Relaxed surfaces of O7Cs14Rb4 (P-3)

Miller indices refer to the conventional cell with roughly a = 10.9 Å, c = 12.0 Å. A slab's termination, or an adsorbate's site, needn't be the most stable one. Unless it was free, the lattice is the bulk crystal's, which may come from another functional.

A (0001) slab (14 Cs, 7 O and 4 Rb atoms), relaxed in r2SCAN with the first 7 atoms held:
25
Lattice="10.9257 0 0 -5.4629 9.4619 0 0 0 24.082" pbc="T T F"
Cs 4.675 0.91 11.287
Cs 0.782 2.253 11.297
Cs 7.8 3.593 11.287
Cs 3.914 4.958 11.287
Cs 0 6.308 11.309
Cs -3.902 7.658 11.297
Cs 3.121 9.012 11.297
Cs 2.338 0.448 8.213
Cs 9.369 1.801 8.213
Cs 5.463 3.154 8.2
Cs 1.56 4.509 8.218
Cs -2.338 5.857 8.218
Cs 4.681 7.213 8.213
Cs 0.778 8.558 8.218
O 0 0 9.742
O 7.022 1.357 9.728
O 3.127 2.702 9.728
O -0.78 4.052 9.739
O 6.24 5.403 9.728
O 2.343 6.761 9.739
O -1.564 8.111 9.739
Rb 0 0 16.002
Rb 5.457 0.002 16.012
Rb 2.736 4.735 16.012
Rb 8.195 4.725 16.012

A (12-33) slab (56 Cs, 28 O and 16 Rb atoms), relaxed in r2SCAN with the first 48 atoms held:
100
Lattice="16.4409 0 0 3.6303 28.6778 0 0 0 27.1548" pbc="T T F"
Cs 4.796 3.555 12.103
Cs 5.306 7.653 12.111
Cs 5.824 11.751 12.11
Cs 6.332 15.859 12.113
Cs 6.861 19.943 12.11
Cs 7.38 24.041 12.126
Cs 7.885 28.129 12.113
O 2.596 1.756 12.228
O 3.116 5.848 12.231
O 3.63 9.947 12.231
Rb 11.851 9.947 12.231
O 4.144 14.045 12.23
O 4.665 18.137 12.233
O 5.187 22.235 12.226
Rb 13.666 24.286 12.231
O 5.704 26.336 12.235
Cs 0.928 4.034 12.348
Cs 1.954 12.24 12.35
Cs 3.005 20.443 12.348
Cs 3.511 24.53 12.335
Cs 1.437 8.142 12.351
Cs 2.465 16.338 12.358
Cs 4.03 28.628 12.351
Rb 11.851 0.581 13.577
Rb 13.666 14.92 13.577
Cs 6.861 1.212 14.804
Cs 7.38 5.31 14.82
Cs 7.885 9.397 14.806
Cs 8.426 13.502 14.796
Cs 8.937 17.6 14.805
Cs 9.454 21.698 14.804
Cs 9.963 25.806 14.806
O 5.187 3.504 14.92
Rb 13.666 5.554 14.924
O 5.704 7.605 14.929
O 6.226 11.703 14.922
O 6.747 15.795 14.925
O 7.261 19.893 14.924
Rb 15.481 19.893 14.924
O 7.775 23.992 14.924
O 8.295 28.084 14.927
Cs 3.005 1.711 15.042
Cs 3.511 5.799 15.028
Cs 4.03 9.897 15.045
Cs 4.559 13.981 15.042
Cs 5.067 18.089 15.045
Cs 5.585 22.187 15.043
Cs 6.095 26.285 15.052
Rb 10.785 23.741 8.549
Cs 16.499 14.569 8.992
Cs 14.908 2.276 9.073
Cs 15.421 6.378 9.129
Cs 15.95 10.489 9.111
Cs 16.988 18.663 9.116
Cs 17.519 22.741 9.066
Cs 18.019 26.841 9.071
Cs 2.101 1.809 9.373
Cs 2.621 5.912 9.375
Cs 3.146 10.007 9.376
Cs 3.675 14.108 9.389
Cs 4.19 18.198 9.373
Cs 4.72 22.297 9.369
Cs 5.222 26.401 9.374
O 16.308 0.014 9.593
O 16.847 4.113 9.595
O 17.359 8.213 9.604
O 17.891 12.31 9.583
O 18.405 16.403 9.59
O 18.938 20.494 9.585
O 19.449 24.59 9.586
Rb 12.429 28.537 9.821
Rb 10.708 14.293 9.938
Rb 12.143 19.36 11.071
Rb 10.448 4.742 11.153
Rb 15.184 10.788 15.937
Rb 16.945 24.841 16.077
Rb 14.665 1.193 17.324
Rb 16.676 15.701 17.396
O 7.398 1.145 17.559
O 7.878 5.254 17.569
O 8.391 9.345 17.56
O 8.926 13.436 17.567
O 9.443 17.532 17.57
O 9.978 21.623 17.558
O 10.491 25.729 17.562
Cs 5.673 3.437 17.776
Cs 6.169 7.544 17.785
Cs 6.7 11.646 17.781
Cs 7.21 15.738 17.766
Cs 7.748 19.831 17.782
Cs 8.272 23.925 17.78
Cs 8.799 28.024 17.785
Cs 10.341 11.179 18.031
Cs 11.392 19.355 18.044
Cs 9.308 2.998 18.094
Cs 9.809 7.098 18.064
Cs 11.913 23.458 18.054
Cs 12.439 27.559 18.057
Cs 10.829 15.272 18.166
Rb 18.271 20.517 18.655

A (12-32) slab (56 Cs, 28 O and 16 Rb atoms), relaxed in r2SCAN with the first 48 atoms held:
100
Lattice="16.4409 0 0 1.9196 24.9946 0 0 0 28.7425" pbc="T T F"
Cs 13.728 0.812 12.573
Cs 11.645 4.378 12.58
Cs 9.585 7.969 12.574
Cs 7.508 11.525 12.559
Cs 5.43 15.096 12.575
Cs 3.372 18.662 12.574
Cs 17.723 22.235 12.575
O 0 0 12.826
Rb 8.22 0 12.826
O 14.362 3.569 12.825
O 12.291 7.137 12.828
O 10.22 10.711 12.822
Rb 0.96 12.497 12.826
O 8.14 14.284 12.83
O 6.069 17.858 12.824
O 3.999 21.425 12.827
Cs 0.637 2.759 13.077
Cs 14.989 6.332 13.077
Cs 12.93 9.899 13.077
Cs 10.853 13.469 13.093
Cs 8.776 17.026 13.078
Cs 6.715 20.617 13.072
Cs 4.632 24.183 13.079
Rb 6.405 4.915 14.371
Rb 15.585 17.413 14.371
Cs 3.877 21.356 15.649
Cs 14.263 3.498 15.665
Cs 12.174 7.071 15.666
Cs 10.098 10.642 15.664
Cs 8.015 14.208 15.671
Cs 5.954 17.799 15.665
Cs 18.241 24.926 15.666
O 0.519 2.694 15.914
O 14.89 6.261 15.918
Rb 4.59 9.831 15.917
O 12.811 9.831 15.917
O 10.731 13.4 15.915
O 8.661 16.967 15.919
O 6.59 20.541 15.912
Rb 13.77 22.328 15.917
O 4.51 24.114 15.921
Cs 3.226 1.862 16.168
Cs 1.165 5.453 16.162
Cs 15.523 9.019 16.169
Cs 13.448 12.59 16.168
Cs 11.358 16.163 16.168
Cs 9.3 19.729 16.168
Cs 7.222 23.3 16.184
Rb 8.899 23.157 8.704
Cs 11.406 1.857 8.876
Cs 7.276 8.982 8.908
Cs 5.16 12.535 8.949
Cs 3.087 16.133 8.933
Cs 15.361 23.276 8.948
Cs 9.299 5.404 8.982
Cs 17.439 19.689 8.968
O 13.769 0.835 9.758
O 11.682 4.401 9.768
O 9.636 7.986 9.762
O 7.551 11.545 9.763
O 5.452 15.102 9.769
O 3.396 18.696 9.765
O 17.745 22.258 9.775
Cs 0.076 0.04 9.936
Cs 14.443 3.618 9.947
Cs 12.376 7.183 9.934
Cs 10.314 10.767 9.939
Cs 8.214 14.333 9.934
Cs 6.15 17.898 9.937
Cs 4.065 21.475 9.939
Rb 4.935 2.778 10.192
Rb 14.136 15.42 10.314
Rb 12.145 20.231 11.59
Rb 3.102 7.571 11.703
Rb 2.434 14.761 17.036
Rb 9.864 2.035 17.167
Rb 7.93 6.908 18.389
Rb 17.019 19.489 18.587
Cs 0.423 2.644 18.799
Cs 14.791 6.204 18.79
Cs 12.738 9.789 18.807
Cs 10.666 13.359 18.807
Cs 8.598 16.939 18.815
Cs 6.523 20.499 18.809
Cs 4.412 24.057 18.805
O 3.17 1.845 18.977
O 1.109 5.416 18.976
O 15.484 8.995 18.986
O 13.427 12.564 18.976
O 11.344 16.144 18.975
O 9.285 19.73 18.972
O 7.181 23.285 18.975
Cs 5.542 0.854 19.814
Cs 3.49 4.416 19.782
Cs 15.803 11.554 19.796
Cs 13.732 15.137 19.782
Cs 11.665 18.719 19.791
Cs 9.577 22.296 19.804
Cs 1.387 7.958 19.869
Rb 15.072 24.087 20.054

A (01-11) slab (28 Cs, 14 O and 8 Rb atoms), relaxed in r2SCAN with the first 22 atoms held:
50
Lattice="10.9257 0 0 -5.4629 15.5067 0 0 0 31.4457" pbc="T T F"
Cs 7.023 8.1 12.459
Cs 7.805 4.273 12.563
O -1.561 6.603 13.046
Cs 0 8.933 13.522
Cs 0.788 5.111 13.634
O 2.338 7.425 14.113
Cs 3.914 9.739 14.605
Cs 4.681 5.922 14.704
O 6.24 8.246 15.191
Rb 0 0.907 15.723
Rb 5.463 0.907 15.723
Cs -3.126 10.572 15.686
Cs -2.337 6.748 15.759
O -0.777 9.074 16.255
Cs 0.782 11.398 16.742
Cs 1.549 7.581 16.841
O 3.125 9.896 17.333
Cs 4.675 12.209 17.812
Cs 5.463 8.387 17.924
O 7.024 10.717 18.399
Cs -2.342 13.048 18.883
Cs -1.56 9.22 18.987
Cs 2.506 4.444 8.064
Cs 6.971 2.187 8.542
O 4.815 3.655 8.846
Cs 6.415 5.79 9.274
Rb 0.046 11.499 9.292
O 8.614 3.997 9.91
Cs -0.755 6.339 10.234
Cs -0.128 2.58 10.362
O 1.511 4.74 10.744
Cs 3.104 7.147 11.345
Cs 4.006 3.396 11.441
O 5.45 5.811 12.003
Rb -2.762 14.077 12.199
Rb 2.806 13.92 12.36
Rb 2.813 3.405 19.071
Rb 8.106 3.211 19.267
O 0.004 11.507 19.438
Cs 1.449 13.918 19.991
Cs 2.362 10.178 20.103
O 3.94 12.577 20.697
Cs 5.602 14.739 21.06
Cs 6.213 10.974 21.214
O -3.142 13.328 21.54
Rb 0.037 5.713 22.19
Cs -0.955 11.545 22.176
O 0.637 13.686 22.591
Cs -1.525 15.146 22.901
Cs 2.956 12.917 23.373
